Relaxed structures: amorphous La48Hf44Zr8 oxide

A learned potential made each cell by melting and quenching, and DFT then relaxed it at 0 K.

A cell of the glass, with its volume free (Hf16La18O65Zr3), relaxed in r2SCAN+rVV10:
102
Lattice="11.3642 0 0 0 11.3642 0 0 0 11.3642" pbc="T T T"
O 1.798 7.482 0.349
Hf 6.233 7.686 0.384
Hf 9.253 2.136 0.649
Hf 6.521 10.935 0.569
O 10.127 4.31 0.739
O 7.472 6.103 0.832
O 8.262 0.454 1.179
O 7.345 9.239 1.32
O 3.117 5.185 1.398
O 9.868 7.6 1.432
O 10.857 10.199 1.623
O 5.101 0.128 1.786
Hf 0.983 0.202 1.811
O 4.809 7.629 1.812
Hf 9.245 5.781 1.913
O 2.303 9.972 1.935
O 10.844 1.768 1.975
La 0.994 4.062 2.055
La 4.663 2.51 2.269
O 8.561 3.316 2.428
La 0.806 7.985 2.4
O 2.279 1.908 2.466
O 5.79 4.682 2.555
Hf 4.155 5.986 2.952
O 10.988 5.748 3.07
La 4.51 9.588 3.23
La 8.866 9.794 3.259
O 2.43 6.806 3.626
Zr 9.723 2.156 3.687
O 8.263 5.937 3.725
O 6.426 2.254 3.761
O 0.837 0.252 3.948
Hf 7.183 4.115 3.878
O 3.575 4.097 3.963
O 8.995 0.458 4.332
O 0.17 2.912 4.289
O 6.673 9.84 4.25
O 4.923 7.257 4.41
Zr 2.035 1.916 4.496
O 0.287 8.59 4.637
O 2.937 9.892 4.944
O 4.006 1.684 5.117
O 8.804 3.266 5.164
La 10.53 6.369 5.431
O 9.111 8.745 5.421
La 6.751 0.667 5.462
La 6.911 7.561 5.507
Hf 0.984 10.239 5.525
O 6.128 4.441 5.609
La 2.996 7.68 5.798
Hf 4.217 3.717 5.868
O 2.056 3.473 6.028
O 1.728 0.777 6.323
La 11.11 2.313 6.623
O 8.563 6.204 6.693
O 10.781 10.969 6.724
O 3.635 5.434 6.834
O 5.105 10.925 6.76
O 1.159 6.609 6.868
Hf 3.592 0.733 7.108
O 11.021 4.541 7.104
Hf 9.305 9.681 7.238
La 7.957 3.994 7.308
O 4.97 7.837 7.291
O 1.496 9.223 7.255
O 7.858 11.039 7.325
O 4.112 2.566 7.638
Hf 1.707 4.744 7.622
O 7.56 8.507 7.584
O 6.918 2.012 7.657
O 9.572 2.324 8.228
O 10.127 8.005 8.402
O 6.46 5.67 8.527
Hf 4.565 6.327 8.527
La 5.883 9.744 8.55
O 1.181 2.822 8.555
Hf 8.343 6.916 8.645
Hf 0.937 7.846 8.618
Hf 8.139 1.056 8.915
O 3.137 0.114 8.951
La 0.424 0.229 9.208
O 3.29 4.764 9.201
O 2.933 7.569 9.214
O 9.512 10.731 9.223
O 8.815 5.169 9.433
O 0.884 5.888 9.376
La 10.78 3.993 9.826
O 6.722 0.097 10.026
La 3.118 2.422 10.048
O 0.601 9.357 9.992
O 7.653 8.053 10.196
O 7.982 2.569 10.506
O 4.932 6.426 10.629
O 10.545 1.603 10.65
La 6.59 4.433 10.788
Zr 2.578 5.844 10.891
O 5.27 9.434 10.982
La 2.846 9.588 11.023
La 9.693 9.234 11.08
O 1.532 4.007 11.176
O 1.714 0.434 11.294
O 4.942 2.917 11.352

A cell of the glass, with its volume free (Hf16La18O65Zr3), relaxed in r2SCAN+rVV10:
102
Lattice="11.4626 0 0 0 11.4626 0 0 0 11.4626" pbc="T T T"
Hf 1.551 0.039 0.126
O 4.467 4.525 0.14
O 7.08 3.483 0.326
O 6.217 11.056 0.278
La 10.917 8.573 0.564
O 3.125 1.49 0.742
O 10.494 4.193 0.677
O 8.525 0.919 0.836
O 4.748 8.364 0.845
O 1.616 9.51 0.796
O 1.851 4.141 0.938
La 3.147 6.455 1.095
O 0.687 6.486 1.2
La 6.071 1.617 1.447
O 8.961 9.766 1.449
La 6.866 5.802 1.648
O 0.657 0.475 1.9
O 9.057 6.721 2.135
La 10.875 5.364 2.735
La 2.058 2.297 2.81
O 4.856 10.65 2.847
La 9.443 0.502 2.893
O 4.631 5.764 2.9
Hf 4.958 8.735 2.884
O 6.801 7.855 3.034
O 3.024 8.044 2.991
O 4.476 2.477 3.075
Zr 8.803 8.534 3.14
La 1.562 9.901 3.139
O 10.896 8.692 3.241
O 7.226 1.549 3.444
O 6.866 4.456 3.628
O 0.267 3.452 3.796
O 2.412 0.424 4.235
Hf 4.812 4.159 4.207
O 8.379 10.347 4.173
O 9.552 2.164 4.519
O 2.792 4.09 4.541
La 4.98 0.649 4.638
Hf 7.712 3.051 4.867
O 0.658 6.015 4.923
O 4.891 8.388 4.952
La 3.024 6.843 5.052
O 8.766 8.004 5.119
La 6.767 6.687 5.433
Hf 1.009 4.118 5.523
O 1.772 9.342 5.478
O 5.83 2.746 5.55
O 4.812 5.524 5.731
O 11.122 11.298 5.715
O 8.257 4.922 5.821
La 11.118 8.018 5.941
Hf 8.042 9.857 6.113
Hf 1.664 11.352 6.084
Hf 10.253 1.619 6.335
O 6.335 10.892 6.29
O 3.705 0.188 6.571
O 1.094 1.951 6.563
O 10.812 3.697 6.742
O 8.43 2.621 6.799
O 8.833 0.099 6.881
La 4.597 9.428 7.09
O 2.027 4.437 7.316
O 6.598 8.249 7.281
O 10.343 6.251 7.374
O 2.784 7.283 7.472
O 9.28 9.008 7.451
Zr 9.073 4.609 7.617
La 7.022 1.151 8.014
O 1.665 10.801 8.06
O 0.078 8.503 8.267
O 10.596 1.677 8.448
Zr 0.663 3.038 8.47
Hf 3.075 5.673 8.562
O 8.094 6.343 8.585
La 10.507 10.765 8.621
La 3.469 0.826 8.77
O 5.082 5.597 8.796
Hf 9.775 7.54 8.853
O 5.341 10.995 8.993
O 7.677 3.556 9.111
Hf 6.356 7.325 9.213
O 4.517 8.35 9.317
O 10.717 4.173 9.433
La 1.954 8.751 9.43
O 8.4 0.371 9.697
O 4.67 2.723 9.708
O 1.89 4.233 9.76
O 1.615 1.744 10.035
Hf 6.029 4.245 10.173
O 2.33 6.577 10.239
O 9.421 9.135 10.215
O 6.878 8.937 10.348
O 10.875 6.823 10.387
O 3.156 10.652 10.513
O 11.403 10.822 10.729
La 9.194 2.634 10.782
O 6.625 6.109 10.834
Hf 5.018 9.774 10.768
Hf 0.383 5.169 11.013
Hf 3.043 3.16 11.113
Hf 8.105 10.504 11.18

A cell of the glass, with its volume free (Hf16La16O62Zr3), relaxed in r2SCAN+rVV10:
97
Lattice="11.1781 0 0 0 11.1781 0 0 0 11.1781" pbc="T T T"
O 3.806 9.752 0.175
O 5.263 4.369 0.428
O 1.709 7.639 0.641
O 6.387 10.921 0.645
La 10.018 3.352 0.709
O 10.311 0.846 0.819
O 7.934 2.129 0.795
O 8.085 4.802 0.765
O 1.143 2.312 0.917
Hf 8.405 0.203 1.026
Hf 4.536 0.341 1.028
La 4.177 6.607 1.122
Hf 2.012 9.485 1.444
Hf 6.679 3.495 1.63
O 10.02 7.505 1.729
O 6.381 7.808 1.69
La 2.989 3.332 1.796
Hf 0.513 6.3 1.838
Zr 8.041 6.649 1.823
O 5.047 2.141 1.907
O 2.654 0.259 2.103
Hf 0.572 0.991 2.339
O 0.38 10.116 2.441
O 2.266 5.462 2.46
O 10.672 4.704 2.652
O 6.693 5.163 2.905
O 3.264 8.837 2.895
O 8.381 10.584 2.89
O 5.081 11.063 3.133
O 10.218 1.919 3.307
O 7.101 2.422 3.409
O 1.564 2.433 3.53
O 4.288 6.571 3.584
O 0.857 7.387 3.575
O 8.29 7.427 3.716
La 6.47 9.038 3.684
Hf 5.3 1.74 4.035
O 4.362 3.541 4.077
La 10.215 8.866 4.085
Hf 11.158 3.552 4.242
Zr 3.331 10.312 4.262
Hf 2.422 6.406 4.392
Hf 5.47 5.263 4.547
La 8.525 1.19 4.79
O 1.305 4.842 5.106
O 1.539 10.23 5.121
O 3.635 1.033 5.213
O 9.562 3.714 5.444
O 4.757 9.591 5.484
O 6.194 6.944 5.595
O 6.269 1.375 5.783
O 7.635 9.581 5.825
O 6.529 4.21 5.91
O 3.792 5.382 5.867
O 10.147 10.775 5.871
O 10.213 7.385 5.999
O 0.655 2.112 6.074
La 2.853 3.163 6.113
La 8.402 5.863 6.092
O 2.194 7.37 6.245
Hf 0.764 0.194 6.584
Zr 6.344 8.502 6.938
La 4.654 0.125 7.274
Hf 0.48 7.049 7.253
O 8.265 1.589 7.413
Hf 6.701 2.916 7.441
Hf 3.78 6.469 7.555
O 4.648 2.389 7.727
La 10.153 3.038 7.699
O 4.442 8.306 7.901
La 8.849 10.556 7.922
O 8.157 4.364 7.965
O 11.128 5.297 7.997
O 7.531 7.37 8.044
O 2.327 10.986 7.987
O 10.857 0.648 8.291
O 6.477 10.148 8.321
O 4.786 5.096 8.53
O 2.339 3.347 8.592
O 0.161 8.495 8.573
O 2.179 6.53 8.763
O 6.316 3.14 9.447
La 2.506 8.945 9.395
Hf 1.231 4.805 9.649
Hf 4.281 3.398 9.659
O 11.098 3.192 9.827
La 6.953 5.513 9.753
La 1.29 1.195 9.987
O 5.143 7.117 10.376
La 6.451 8.952 10.508
O 8.724 10.146 10.567
O 3.788 1.618 10.723
La 10.269 8.394 10.744
O 2.841 4.549 10.843
O 1.127 10.137 10.835
O 8.188 7.325 10.963
O 0.055 5.548 11.15

A cell of the glass, with its volume free (Hf16La18O65Zr3), relaxed in r2SCAN+rVV10:
102
Lattice="11.4553 0 0 0 11.4553 0 0 0 11.4553" pbc="T T T"
O 8.115 3.821 0.305
La 7.435 11.028 0.315
O 5.762 6.799 0.384
O 10.743 3.477 0.618
Zr 0.739 6.724 0.605
O 5.543 1.069 0.716
O 2.675 7.19 0.737
O 5.59 4.164 0.895
La 3.078 0.649 0.991
Hf 7.199 5.492 0.957
O 3.64 9.804 1.009
O 2.294 3.017 1.144
Zr 5.214 8.532 1.205
Hf 9.212 2.379 1.445
La 10.904 10.722 1.627
O 0.324 8.363 1.713
O 6.874 9.356 2.026
O 8.66 0.468 2.096
O 0.339 5.674 2.198
O 7.791 6.372 2.634
O 1.438 11.041 2.656
O 10.662 1.847 2.887
La 5.184 2.793 2.882
La 2.413 8.894 2.895
O 8.231 3.333 3.008
La 0.853 3.583 3.095
O 4.699 8.278 3.073
O 3.905 0.787 3.217
O 9.579 9.007 3.263
Hf 7.853 8.296 3.619
O 3.221 3.828 3.701
La 10.961 7.158 3.846
La 5.355 10.632 4.143
O 5.966 4.58 4.173
Hf 7.897 4.943 4.202
O 6.454 1.399 4.601
La 9.057 1.344 4.748
O 10.192 5.026 4.66
O 1.581 7.777 4.748
La 2.162 0.703 4.983
O 8.416 6.89 5.01
O 3.376 9.943 5.046
O 7.158 9.461 5.071
O 0.987 2.727 5.264
La 3.942 4.83 5.549
O 0.938 10.289 5.925
O 9.395 10.562 5.955
O 3.893 1.708 6.223
O 8.057 4.429 6.165
O 10.721 7.522 6.323
Hf 2.366 8.81 6.351
Hf 5.899 1.563 6.539
Hf 9.629 5.834 6.508
O 5.693 6.109 6.579
O 10.191 1.996 6.688
O 3.11 6.893 6.74
O 5.635 10.94 6.711
Zr 10.814 9.533 6.845
O 7.783 0.84 6.891
Hf 7.607 10.16 6.98
O 5.442 3.475 7.134
Hf 0.426 2.909 7.167
O 2.33 4.05 7.507
O 10.999 4.787 7.617
O 1.695 1.334 7.658
Hf 6.829 4.864 7.783
Hf 4.811 7.293 7.912
O 6.352 8.702 7.864
O 3.81 9.176 7.917
O 1.034 8.624 8.087
Hf 3.519 2.531 8.24
O 8.555 6.075 8.237
La 1.357 6.166 8.349
O 9.244 9.067 8.27
O 5.168 1.219 8.644
O 11.043 10.947 8.602
La 9.216 1.203 8.716
Hf 5.153 10.598 8.755
O 7.864 3.426 8.923
O 7.228 10.867 9.085
O 6.033 6.179 9.157
O 11.288 2.525 9.281
O 3.415 6.795 9.395
Hf 1.266 0.416 9.509
O 4.496 3.74 9.598
O 3.169 11.081 9.646
La 7.564 7.936 9.751
Hf 10.736 9.185 9.825
O 2.474 2.114 9.962
La 9.603 4.641 10.02
O 11.278 7.268 10.243
La 2.811 8.891 10.289
O 5.448 9.351 10.508
La 6.258 2.597 10.566
O 1.305 5.046 10.647
O 0.838 10.034 10.715
O 8.663 1.417 11.067
Hf 0.982 3.024 11.088
La 3.843 5.241 11.175
O 8.491 6.342 11.164
O 9.391 9.639 11.157
O 0.686 0.969 11.428

A cell of the glass, with its volume free (Hf16La18O65Zr3), relaxed in r2SCAN+rVV10:
102
Lattice="11.4054 0 0 0 11.4054 0 0 0 11.4054" pbc="T T T"
O 6.483 5.206 0.191
O 11.176 2.836 0.327
O 2.602 6.984 0.407
O 5.501 8.888 0.431
O 3.941 0.298 0.521
O 7.956 1.285 0.56
O 5.376 2.598 0.629
Zr 7.339 3.357 0.563
O 2.553 3.408 0.879
O 7.943 9.252 0.872
O 10.453 10.433 1.12
La 6.482 11.037 1.64
O 0.363 5.447 1.674
La 6.523 7.152 1.845
O 1.211 1.347 1.934
Hf 0.809 3.426 1.983
La 1.405 10.154 2.145
O 8.309 3.531 2.237
O 8.861 7.162 2.205
La 9.845 1.241 2.275
Hf 9.378 9.119 2.312
La 3.69 1.9 2.597
O 4.576 5.887 2.647
O 11.37 8.361 2.817
O 3.089 8.595 2.884
O 8.425 10.929 3.016
La 2.295 6.48 3.074
La 9.461 5.255 3.317
O 5.479 0.59 3.358
O 2.107 3.786 3.539
O 10.794 3.07 3.599
O 6.663 8.791 3.645
O 2.831 11.246 3.696
O 11.289 11.181 3.766
O 4.999 3.391 3.873
O 7.13 5.892 4.053
La 4.506 9.578 4.342
O 9.332 9.058 4.378
Hf 5.195 5.279 4.493
O 0.216 6.25 4.607
Hf 11.099 8.191 4.835
O 8.707 1.43 4.9
Zr 1.372 0.092 5.037
La 6.324 2.062 5.125
Hf 8.44 10.726 5.198
O 3.268 5.513 5.292
O 5.265 7.293 5.338
O 1.29 9.366 5.316
Hf 7.339 7.545 5.368
O 2.658 1.789 5.606
Hf 10.106 2.64 5.643
Hf 2.204 3.796 5.561
O 9.329 4.472 5.638
O 6.555 11.276 5.679
O 9.398 7.1 5.754
O 0.151 1.376 6.025
O 5.806 4.228 6.38
O 0.418 4.028 6.454
Hf 10.698 5.708 6.529
O 7.633 9.232 6.518
O 3.757 9.356 6.662
O 9.793 10.75 6.724
O 0.221 7.64 6.93
O 4.951 1.548 7.244
O 7.057 6.766 7.245
O 1.711 11.187 7.172
O 3.136 3.576 7.359
Hf 1.667 9.084 7.403
La 4.588 7.065 7.545
La 5.526 10.585 7.64
Hf 2.874 1.481 7.737
O 9.727 2.087 7.709
Hf 11.144 0.438 7.839
La 9.35 8.381 8.006
Hf 5.025 3.5 8.056
O 9.896 5.638 8.352
O 1.116 1.909 8.646
O 0.096 9.829 8.564
O 2.646 8.066 8.777
O 3.665 0.058 9.134
O 5.006 5.254 9.091
O 5.491 8.722 9.106
La 7.549 5.443 9.175
O 6.343 2.584 9.413
La 10.891 3.65 9.441
La 8.354 1.148 9.649
O 3.647 2.6 9.637
O 8.827 10.06 9.698
O 10.692 0.596 9.904
O 7.989 7.504 9.875
O 1.103 5.137 10.076
O 6.34 11.184 10.068
O 8.662 3.601 10.389
Hf 7.063 9.134 10.433
Hf 4.937 1.281 10.451
La 3.537 9.236 10.641
Hf 10.839 9.997 10.581
O 10.955 8.004 10.72
La 1.621 1.367 10.987
O 1.397 10.354 11.128
La 4.051 4.795 11.289
Zr 0.744 6.513 11.343

A cell of the glass, with its volume free (Hf16La18O65Zr3), relaxed in r2SCAN+rVV10:
102
Lattice="11.394 0 0 0 11.394 0 0 0 11.394" pbc="T T T"
Hf 3.279 2.958 0.124
O 4.316 10.079 0.081
O 1.42 2.349 0.233
O 3.031 6.97 0.245
O 5.794 7.026 0.296
O 1.025 10.949 0.306
Hf 5.215 0.4 0.593
O 9.602 2.745 0.755
O 4.704 4.28 0.803
O 0.59 8.125 0.756
Hf 7.661 6.485 0.921
O 9.481 0.153 1.012
O 6.792 1.765 1.037
La 2.498 9.29 1.447
Hf 4.311 6.191 1.569
O 6.51 10.427 1.612
O 4.244 1.791 1.715
La 0.453 1.073 2.118
O 9.049 5.537 2.101
Zr 5.921 3.23 2.322
O 6.395 5.251 2.396
Hf 9.546 3.613 2.593
La 0.036 6.63 2.582
O 7.353 7.629 2.734
O 2.898 5.43 2.833
O 4.426 7.819 2.777
O 0.041 4.229 2.884
Hf 5.986 9.14 3.036
O 2.059 10.996 3.006
La 8.473 0.078 3.11
O 7.708 2.788 3.15
O 1.967 2.336 3.414
O 1.638 8.378 3.553
O 10.757 10.407 3.657
O 10.002 1.918 3.815
Hf 7.811 6.077 4.014
O 5.011 3.011 4.082
Hf 1.758 4.171 4.132
O 4.762 10.288 4.119
La 3.631 0.966 4.196
O 9.788 6.957 4.164
O 7.431 9.698 4.331
O 8.875 4.411 4.557
Hf 1.119 10.024 4.649
O 0.979 6.016 4.734
O 6.971 0.924 4.822
La 3.158 7.11 4.833
O 6.004 5.625 5.091
Hf 8.349 2.356 5.254
La 9.382 8.871 5.418
O 3.249 4.627 5.505
O 1.922 0.246 5.607
O 0.848 3.606 5.92
Zr 5.154 3.89 5.918
O 7.942 7.02 5.866
La 10.518 5.345 6.042
O 9.261 0.604 6.248
O 5.026 8.193 6.217
La 6.192 10.578 6.176
O 11.227 10.002 6.263
O 2.04 8.663 6.446
La 0.106 1.469 6.486
O 7.026 3.264 6.506
O 9.575 3.089 6.75
Hf 6.253 6.718 6.877
O 10.514 7.473 7.134
O 4.361 2.443 7.242
O 4.782 5.36 7.499
O 8.136 9.568 7.481
O 7.059 0.739 7.822
La 2.442 4.258 7.797
Hf 0.436 8.865 7.819
O 7.425 5.421 8.057
Hf 8.93 11.254 8.134
Hf 8.208 3.537 8.222
La 3.731 8.578 8.192
O 4.566 10.883 8.198
O 1.049 2.233 8.597
O 2.03 6.548 8.64
Hf 5.39 1.361 8.711
O 9.91 4.721 8.701
O 10.947 10.718 8.725
O 6.004 7.641 8.807
La 9.063 6.803 9.114
O 6.489 3.027 9.334
O 1.89 9.336 9.287
O 9.136 1.938 9.388
O 11.066 7.95 9.621
La 1.891 0.271 9.7
La 5.594 5.21 9.83
O 3.357 4.07 9.911
O 8.539 10.72 10.104
La 11.046 3.418 10.334
O 6.362 0.36 10.374
O 4.008 1.417 10.45
Hf 1.293 6.967 10.493
La 6.54 9.25 10.451
O 7.831 5.314 10.747
Zr 8.298 1.203 11.124
La 10.462 9.701 11.138
O 0.364 5.426 11.158
O 8.479 8.034 11.272
